Relaxed point defects in CsMg4Ga5Te12 (P1)

Each is one defect in a periodic cell, named by the atoms that it adds and removes. Nearby atoms may have rearranged, and its site needn't be the most stable one. Unless it was free, the lattice is the bulk crystal's, which may come from another functional.

Ga in place of one Te atom (Cs3Ga16Mg12Te35, charge -2, atomic moments summing to 0.5 μB), relaxed in r2SCAN:
66
Lattice="-5.7603 5.3319 8.4003 -6.6988 4.0658 -8.4278 -9.4683 -13.2933 8.4666" pbc="T T T"
Mg -4.765 1.623 -4.298
Ga -8.641 3.512 -3.699
Te -6.927 1.942 -2.49
Te -10.612 3.854 -1.945
Te -11.221 -3.431 -1.206
Te -5.937 -1.706 -0.652
Mg -5.632 3.486 -0.552
Mg -12.253 -5.92 -0.489
Cs -16.075 -9.049 0.029
Cs -9.555 0.008 0.046
Ga -9.544 5.247 0.142
Te -13.165 1.858 0.532
Te -3.593 1.862 0.487
Te -7.777 3.648 1.285
Te -14.317 -5.546 1.353
Mg -14.31 -0.501 1.525
Mg -4.747 -0.447 1.539
Te -8.619 -3.852 1.918
Te -11.542 5.54 1.872
Te -2.699 -2.007 2.624
Te -12.193 -1.931 2.633
Ga -12.443 3.158 2.65
Ga -9.515 -6.287 2.74
Te -13.559 -9.191 3.227
Te -6.848 0.027 3.253
Te -16.361 0.102 3.256
Ga -6.805 5.078 3.296
Ga -13.3 -4.272 3.397
Ga -3.878 -4.279 3.403
Te -7.6 -7.783 3.719
Te -17.15 -7.555 3.705
Te -10.482 1.722 3.707
Mg -7.615 -2.494 4.17
Mg -17.079 -2.419 4.215
Te -11.371 -5.692 4.544
Te -14.304 3.726 4.506
Te -4.8 3.674 4.473
Ga -11.474 -0.513 4.742
Ga -5.788 1.317 5.244
Ga -15.326 1.353 5.269
Te -8.403 5.607 5.304
Ga -12.292 -8.217 5.374
Te -5.532 -3.882 5.368
Te -14.944 -3.744 5.369
Te -19.222 -2.086 5.934
Mg -9.578 3.161 5.948
Mg -6.75 -6.366 5.961
Mg -16.216 -6.158 5.975
Te -9.749 -2.063 5.967
Ga -10.576 -9.549 6.533
Te -13.42 -0.134 6.518
Te -14.095 -7.396 7.176
Te -7.412 1.931 7.188
Te -18.373 -5.692 7.75
Te -8.778 -5.806 7.796
Mg -8.437 -0.541 7.889
Ga -9.574 -8.323 8.443
Cs -12.343 -4.089 8.497
Ga -12.379 1.257 8.605
Te -15.978 -2.194 8.963
Te -10.555 -0.3 9.725
Mg -17.193 -4.488 10.016
Te -11.391 -7.793 10.388
Te -15.066 -6.027 10.987
Ga -12.381 -10.119 11.101
Ga -14.556 -4.708 13.327

Ga in place of one Cs atom (Cs2Ga16Mg12Te36, charge +2), relaxed in r2SCAN:
66
Lattice="-5.7603 5.3319 8.4003 -6.6988 4.0658 -8.4278 -9.4683 -13.2933 8.4666" pbc="T T T"
Mg -4.949 1.628 -4.384
Ga -8.659 3.424 -3.7
Te -6.925 1.883 -2.454
Te -10.567 3.782 -1.905
Te -11.164 -3.45 -1.149
Te -5.968 -1.797 -0.66
Mg -5.738 3.519 -0.602
Mg -12.221 -5.895 -0.474
Cs -9.541 -0.034 0.062
Ga -9.518 5.217 0.155
Te -13.117 1.8 0.54
Te -3.759 1.787 0.634
Te -14.294 -5.701 1.448
Te -7.714 3.654 1.366
Mg -4.728 -0.821 1.592
Mg -14.306 -0.47 1.61
Te -11.532 5.441 1.849
Te -8.575 -3.86 1.933
Te -2.567 -2.14 2.623
Te -12.198 -1.995 2.642
Ga -9.515 -6.234 2.694
Ga -12.419 3.064 2.687
Te -13.482 -9.224 3.228
Te -6.752 0.056 3.225
Te -16.4 0.082 3.296
Ga -6.532 5.033 3.263
Ga -3.822 -4.36 3.423
Ga -13.355 -4.23 3.445
Te -17.019 -7.704 3.678
Te -7.536 -7.669 3.741
Te -10.443 1.627 3.706
Mg -7.544 -2.471 4.168
Mg -17.096 -2.402 4.288
Te -14.264 3.649 4.537
Te -11.324 -5.617 4.583
Te -4.666 3.63 4.55
Ga -11.445 -0.591 4.771
Te -8.522 5.425 5.137
Ga -12.511 -7.91 5.195
Ga -5.733 1.24 5.295
Ga -15.294 1.296 5.305
Te -15 -3.809 5.412
Te -5.456 -3.844 5.376
Mg -16.193 -6.262 5.989
Mg -6.603 -6.297 6.025
Te -19.305 -2.14 6.032
Te -9.671 -2.098 5.964
Mg -9.618 2.84 6.08
Te -10.385 -9.341 6.489
Te -13.408 -0.233 6.522
Ga -11.682 -11.501 7.045
Te -7.314 1.919 7.241
Te -13.977 -7.409 7.267
Te -18.328 -5.744 7.735
Te -8.767 -5.809 7.801
Mg -8.374 -0.569 7.904
Cs -12.286 -3.856 8.446
Ga -12.359 1.143 8.604
Ga -9.282 -8.076 8.899
Te -15.952 -2.185 8.956
Te -10.51 -0.359 9.734
Mg -17.168 -4.475 9.914
Te -11.416 -7.813 10.395
Te -15.027 -5.957 10.994
Ga -12.187 -10.168 11.263
Ga -14.128 -4.642 13.095

Ga in place of one Cs atom (Cs2Ga16Mg12Te36, charge +1, atomic moments summing to 0.6 μB), relaxed in r2SCAN:
66
Lattice="-5.7603 5.3319 8.4003 -6.6988 4.0658 -8.4278 -9.4683 -13.2933 8.4666" pbc="T T T"
Mg -4.888 1.649 -4.341
Ga -8.659 3.451 -3.711
Te -6.929 1.908 -2.471
Te -10.572 3.81 -1.913
Te -11.16 -3.446 -1.171
Te -5.948 -1.783 -0.649
Mg -5.672 3.505 -0.617
Mg -12.217 -5.899 -0.492
Cs -9.517 -0.007 0.046
Ga -9.509 5.235 0.144
Te -13.115 1.815 0.536
Te -3.747 1.786 0.609
Te -7.7 3.661 1.312
Te -14.308 -5.676 1.396
Mg -4.753 -0.708 1.606
Mg -14.29 -0.479 1.586
Te -8.571 -3.856 1.93
Te -11.507 5.461 1.874
Te -2.608 -2.109 2.616
Te -12.191 -1.996 2.637
Ga -9.515 -6.234 2.691
Ga -12.412 3.082 2.683
Te -13.492 -9.189 3.245
Te -6.804 0.039 3.27
Te -16.377 0.085 3.279
Ga -6.648 5.014 3.309
Ga -3.828 -4.34 3.423
Ga -13.362 -4.246 3.413
Te -17.062 -7.666 3.67
Te -7.549 -7.687 3.725
Te -10.449 1.628 3.706
Mg -7.56 -2.49 4.19
Mg -17.118 -2.412 4.227
Te -4.709 3.648 4.545
Te -14.259 3.675 4.532
Te -11.334 -5.627 4.569
Ga -11.449 -0.587 4.767
Ga -12.462 -7.951 5.243
Te -8.534 5.44 5.175
Ga -15.281 1.313 5.287
Ga -5.752 1.27 5.301
Te -5.462 -3.855 5.386
Te -15.007 -3.79 5.376
Mg -6.621 -6.314 6.006
Mg -16.209 -6.238 5.972
Te -19.3 -2.109 5.996
Te -9.693 -2.101 5.979
Mg -9.592 2.91 6.042
Te -10.434 -9.401 6.51
Te -13.406 -0.215 6.523
Te -13.999 -7.382 7.253
Te -7.333 1.918 7.258
Ga -11.079 -11.946 7.401
Te -18.333 -5.714 7.739
Te -8.759 -5.802 7.793
Mg -8.386 -0.567 7.907
Cs -12.311 -3.908 8.458
Ga -12.346 1.168 8.604
Ga -9.355 -8.12 8.768
Te -15.957 -2.191 8.955
Te -10.518 -0.356 9.742
Mg -17.181 -4.475 9.943
Te -11.439 -7.83 10.359
Te -15.075 -5.981 11.036
Ga -12.281 -10.192 11.205
Ga -14.216 -4.616 13.136

Ga in place of one Mg atom (Cs3Ga16Mg11Te36, charge -1), relaxed in r2SCAN:
66
Lattice="-5.7603 5.3319 8.4003 -6.6988 4.0658 -8.4278 -9.4683 -13.2933 8.4666" pbc="T T T"
Mg -4.738 1.503 -4.244
Ga -8.589 3.434 -3.668
Te -6.884 1.722 -2.434
Te -10.598 3.813 -1.934
Te -11.159 -3.371 -1.173
Ga -5.724 3.322 -0.663
Te -5.982 -1.769 -0.624
Mg -12.245 -5.808 -0.48
Cs -9.524 0.041 0.108
Ga -9.501 5.22 0.084
Te -3.77 1.811 0.29
Te -13.138 1.824 0.552
Te -7.628 3.701 1.208
Te -14.397 -5.548 1.326
Mg -4.789 -0.476 1.541
Mg -14.322 -0.478 1.581
Te -8.615 -3.842 1.946
Te -11.449 5.49 1.88
Te -2.661 -1.984 2.574
Ga -9.561 -6.206 2.737
Te -12.237 -2 2.661
Ga -12.422 3.136 2.666
Te -13.499 -9.285 3.267
Ga -3.812 -4.247 3.339
Te -16.384 0.081 3.293
Te -6.842 0.073 3.281
Ga -13.442 -4.252 3.42
Ga -6.8 5.034 3.454
Te -17.281 -7.652 3.606
Te -7.573 -7.656 3.723
Te -10.486 1.671 3.728
Mg -7.562 -2.459 4.168
Mg -17.151 -2.406 4.194
Te -4.768 3.673 4.538
Te -14.262 3.779 4.486
Te -11.451 -5.661 4.591
Ga -11.475 -0.565 4.779
Ga -12.428 -8.063 5.285
Te -5.427 -3.789 5.334
Ga -5.755 1.331 5.291
Ga -15.263 1.366 5.273
Te -15.082 -3.844 5.4
Te -8.469 5.523 5.436
Mg -16.338 -6.302 5.83
Mg -6.584 -6.246 5.947
Te -9.715 -2.11 5.952
Te -19.3 -2.003 5.986
Mg -9.608 3.059 6.024
Te -13.416 -0.23 6.545
Te -10.504 -9.469 6.572
Te -14.211 -7.581 7.161
Te -7.423 1.857 7.244
Te -18.313 -5.691 7.748
Te -8.696 -5.674 7.696
Mg -8.443 -0.608 7.917
Cs -12.335 -3.951 8.489
Cs -21.889 -3.921 8.453
Ga -9.453 -7.975 8.614
Ga -12.373 1.184 8.618
Te -16.036 -2.148 8.992
Te -10.554 -0.365 9.76
Mg -17.145 -4.502 9.987
Te -11.453 -7.497 10.228
Ga -12.45 -10.039 10.933
Te -15.068 -5.984 11.082
Ga -14.332 -4.538 13.177

Ga in place of one Mg atom (Cs6Ga31Mg23Te72, charge +1), relaxed in r2SCAN:
132
Lattice="-0.9384 -1.2661 -16.8281 -9.4683 -13.2933 8.4666 -9.6158 13.4067 -8.4591" pbc="T T T"
Mg -8.623 9.579 -21.127
Te -12.415 6.449 -20.745
Ga -13.421 4.079 -19.989
Te -10.743 10.022 -19.36
Mg -7.692 5.793 -19.3
Te -11.543 2.563 -18.731
Te -5.502 4.637 -18.05
Te -15.056 4.63 -18.035
Te -9.804 6.334 -17.513
Mg -16.142 2.185 -17.37
Mg -6.54 2.168 -17.367
Mg -9.45 11.496 -17.391
Cs -0.966 -1.252 -16.823
Cs -13.383 8.136 -16.841
Ga -10.461 3.968 -16.674
Te -4.554 0.511 -16.314
Te -14.149 0.453 -16.238
Te -8.654 2.426 -15.52
Mg -5.719 -1.792 -15.268
Mg -8.634 7.556 -15.292
Ga -15.244 -1.739 -15.199
Te -12.494 4.22 -14.97
Te -3.637 -3.316 -14.198
Te -13.234 -3.189 -14.229
Ga -3.841 1.808 -14.192
Te -6.54 6.05 -14.221
Ga -13.38 1.856 -14.136
Te -17.252 -1.184 -13.613
Te -7.793 -1.22 -13.558
Te -10.72 8.115 -13.594
Ga -7.707 3.783 -13.454
Ga -4.825 -5.572 -13.43
Ga -14.379 -5.525 -13.418
Te -1.881 0.334 -13.155
Te -11.399 0.415 -13.159
Mg -8.529 -3.739 -12.652
Mg -11.477 5.596 -12.689
Te -12.328 -6.868 -12.299
Te -5.679 2.386 -12.324
Te -15.236 2.46 -12.324
Ga -2.901 -1.866 -12.094
Ga -12.419 -1.759 -12.075
Ga -6.701 0.026 -11.56
Ga -16.194 0.099 -11.554
Ga -9.642 9.368 -11.595
Ga -13.348 -9.248 -11.531
Te -9.348 4.269 -11.493
Te -6.439 -5.112 -11.445
Te -15.985 -5.027 -11.446
Te -10.719 -3.355 -10.908
Mg -10.506 1.811 -10.865
Te -13.621 5.99 -10.908
Mg -7.612 -7.57 -10.842
Te -11.47 -10.774 -10.294
Te -4.83 -1.502 -10.312
Te -14.36 -1.431 -10.314
Te -7.726 7.902 -10.328
Te -17.882 0.652 -9.67
Te -11.268 9.955 -9.653
Te -8.339 0.611 -9.622
Te -9.726 -7.024 -9.059
Te -12.641 2.318 -9.099
Te -3.094 2.253 -9.096
Mg -12.318 7.496 -8.965
Mg -9.395 -1.846 -8.949
Cs -16.22 4.135 -8.394
Cs -6.676 4.056 -8.401
Cs -13.293 -5.223 -8.346
Ga -10.417 -9.377 -8.214
Ga -3.77 -0.102 -8.236
Ga -13.306 -0.028 -8.217
Te -7.409 -3.495 -7.886
Te -16.921 -3.44 -7.872
Te -10.319 5.847 -7.914
Te -8.61 -10.935 -7.059
Te -1.951 -1.654 -7.098
Te -11.504 -1.599 -7.095
Mg -11.483 3.543 -6.868
Mg -8.571 -5.794 -6.834
Te -12.408 -9.09 -6.485
Te -15.338 0.249 -6.529
Te -5.778 0.192 -6.522
Te -8.721 9.526 -6.547
Te -6.473 -7.312 -5.778
Ga -6.693 -2.201 -5.757
Te -9.389 2.028 -5.808
Ga -9.632 7.115 -5.768
Ga -16.23 -2.144 -5.741
Te -13.566 4.113 -5.168
Te -4.022 4.064 -5.17
Te -10.649 -5.223 -5.127
Ga -7.664 -9.556 -5.01
Ga -1.03 -0.283 -5.032
Ga -10.555 -0.231 -5.036
Te -4.735 -3.667 -4.732
Te -14.267 -3.578 -4.68
Te -7.664 5.673 -4.74
Mg -4.766 1.542 -4.255
Mg -14.314 1.597 -4.267
Mg -11.389 -7.741 -4.218
Te -18.084 -1.571 -3.892
Te -8.536 -1.618 -3.895
Ga -5.738 -5.87 -3.66
Ga -8.66 3.453 -3.684
Ga -15.261 -5.806 -3.645
Ga -9.549 -3.981 -3.134
Te -2.659 0.181 -3.062
Te -12.194 0.259 -3.066
Te -9.276 -9.102 -3.025
Mg -3.834 -2.278 -2.457
Te -6.915 1.926 -2.471
Te -16.473 1.956 -2.489
Mg -10.461 -11.554 -2.427
Te -13.541 -7.359 -2.434
Mg -13.321 -2.194 -2.433
Te -7.682 -5.505 -1.889
Te -11.171 -3.387 -1.177
Te -5.946 -1.743 -0.664
Mg -12.221 -5.849 -0.516
Te -15.403 -1.632 -0.502
Cs -9.475 0.055 0.005
Ga -6.631 -4.097 0.183
Ga -16.164 -4.054 0.252
Te -10.248 -7.503 0.553
Te -4.828 -5.655 1.329
Te -14.343 -5.605 1.338
Mg -11.412 -9.809 1.594
Te -8.634 -3.813 1.921
Te -9.316 -11.327 2.646
Ga -9.537 -6.211 2.678
Te -7.583 -7.676 3.708
Ga -8.59 -9.887 4.762

Mg in place of one Ga atom (Cs6Ga29Mg25Te72, charge -1), relaxed in r2SCAN:
132
Lattice="-0.9384 -1.2661 -16.8281 -9.4683 -13.2933 8.4666 -9.6158 13.4067 -8.4591" pbc="T T T"
Mg -8.644 9.646 -21.16
Te -12.388 6.441 -20.766
Ga -13.413 4.087 -19.99
Mg -7.687 5.803 -19.322
Te -10.775 9.996 -19.322
Te -11.529 2.572 -18.746
Te -5.507 4.633 -18.057
Te -15.043 4.677 -18.046
Te -9.789 6.322 -17.525
Mg -6.542 2.17 -17.364
Mg -9.501 11.553 -17.38
Mg -16.078 2.208 -17.348
Cs -10.477 -1.206 -16.779
Cs -19.972 -1.146 -16.77
Cs -13.369 8.131 -16.83
Ga -10.474 3.971 -16.666
Te -14.093 0.55 -16.305
Te -4.556 0.522 -16.303
Te -8.663 2.41 -15.534
Mg -5.71 -1.784 -15.259
Mg -8.642 7.55 -15.296
Mg -15.329 -1.737 -15.25
Te -12.469 4.25 -14.961
Te -3.62 -3.299 -14.197
Te -13.194 -3.24 -14.184
Ga -3.844 1.808 -14.167
Ga -13.412 1.864 -14.169
Te -6.557 6.022 -14.237
Te -17.47 -1.2 -13.684
Te -7.79 -1.215 -13.565
Te -10.722 8.107 -13.59
Ga -7.74 3.767 -13.461
Ga -4.794 -5.56 -13.431
Ga -14.369 -5.494 -13.432
Te -11.46 0.372 -13.135
Te -1.885 0.366 -13.139
Mg -8.522 -3.738 -12.661
Mg -11.474 5.588 -12.685
Te -15.211 2.488 -12.354
Te -12.338 -6.889 -12.298
Te -5.709 2.395 -12.326
Ga -2.871 -1.856 -12.082
Ga -12.437 -1.844 -12.028
Ga -6.706 0.025 -11.559
Ga -9.63 9.364 -11.598
Ga -13.331 -9.256 -11.524
Te -6.426 -5.102 -11.46
Te -16.014 -5.034 -11.473
Mg -16.311 0.014 -11.532
Te -9.366 4.232 -11.486
Te -10.636 -3.381 -10.882
Mg -10.541 1.768 -10.886
Te -13.601 6.004 -10.89
Mg -7.61 -7.555 -10.843
Te -7.751 7.839 -10.361
Te -11.459 -10.771 -10.265
Te -4.827 -1.489 -10.319
Te -14.305 -1.568 -10.211
Te -11.253 9.965 -9.65
Te -8.346 0.615 -9.624
Te -17.982 0.711 -9.48
Te -9.722 -7.013 -9.055
Te -12.64 2.268 -9.079
Te -3.147 2.28 -9.088
Mg -12.297 7.506 -8.961
Mg -9.373 -1.856 -8.938
Cs -13.313 -5.186 -8.392
Cs -16.225 4.077 -8.431
Cs -6.678 4.066 -8.408
Ga -10.384 -9.374 -8.193
Ga -13.288 -0.111 -8.231
Ga -3.782 -0.086 -8.234
Te -7.377 -3.488 -7.874
Te -16.982 -3.437 -7.873
Te -10.33 5.817 -7.917
Te -8.575 -10.913 -7.056
Te -2.012 -1.664 -7.071
Te -11.453 -1.615 -7.061
Mg -11.487 3.511 -6.872
Mg -8.558 -5.784 -6.835
Te -8.715 9.496 -6.565
Te -12.405 -9.092 -6.485
Te -15.293 0.225 -6.506
Te -5.795 0.2 -6.515
Te -6.462 -7.274 -5.787
Ga -16.243 -2.149 -5.755
Te -9.383 2.02 -5.799
Ga -9.608 7.12 -5.798
Ga -6.68 -2.199 -5.74
Te -13.557 4.104 -5.163
Te -4.004 4.051 -5.164
Te -10.638 -5.231 -5.126
Ga -7.586 -9.56 -4.995
Ga -1.032 -0.287 -5.037
Ga -10.545 -0.244 -5.013
Te -7.651 5.664 -4.755
Te -4.72 -3.659 -4.713
Te -14.278 -3.623 -4.742
Mg -4.767 1.54 -4.252
Mg -11.366 -7.757 -4.221
Mg -14.3 1.583 -4.248
Te -18.088 -1.566 -3.892
Te -8.52 -1.628 -3.874
Ga -5.721 -5.874 -3.658
Ga -15.276 -5.823 -3.664
Ga -8.652 3.461 -3.69
Ga -9.539 -3.996 -3.128
Te -2.656 0.19 -3.056
Te -9.266 -9.106 -3.045
Te -12.185 0.228 -3.049
Te -13.53 -7.356 -2.451
Mg -13.358 -2.24 -2.472
Te -6.914 1.924 -2.468
Te -16.452 1.988 -2.473
Mg -10.437 -11.566 -2.365
Mg -3.822 -2.27 -2.445
Te -7.665 -5.516 -1.881
Te -11.179 -3.4 -1.195
Te -15.459 -1.72 -0.697
Te -5.937 -1.747 -0.65
Mg -12.234 -5.854 -0.501
Ga -16.168 -4.053 0.186
Ga -6.619 -4.109 0.191
Te -10.241 -7.504 0.552
Te -4.802 -5.654 1.336
Te -14.356 -5.606 1.331
Mg -11.4 -9.819 1.587
Te -8.626 -3.819 1.91
Te -9.306 -11.323 2.667
Ga -9.543 -6.211 2.684
Te -7.585 -7.674 3.714
Ga -8.591 -9.888 4.782
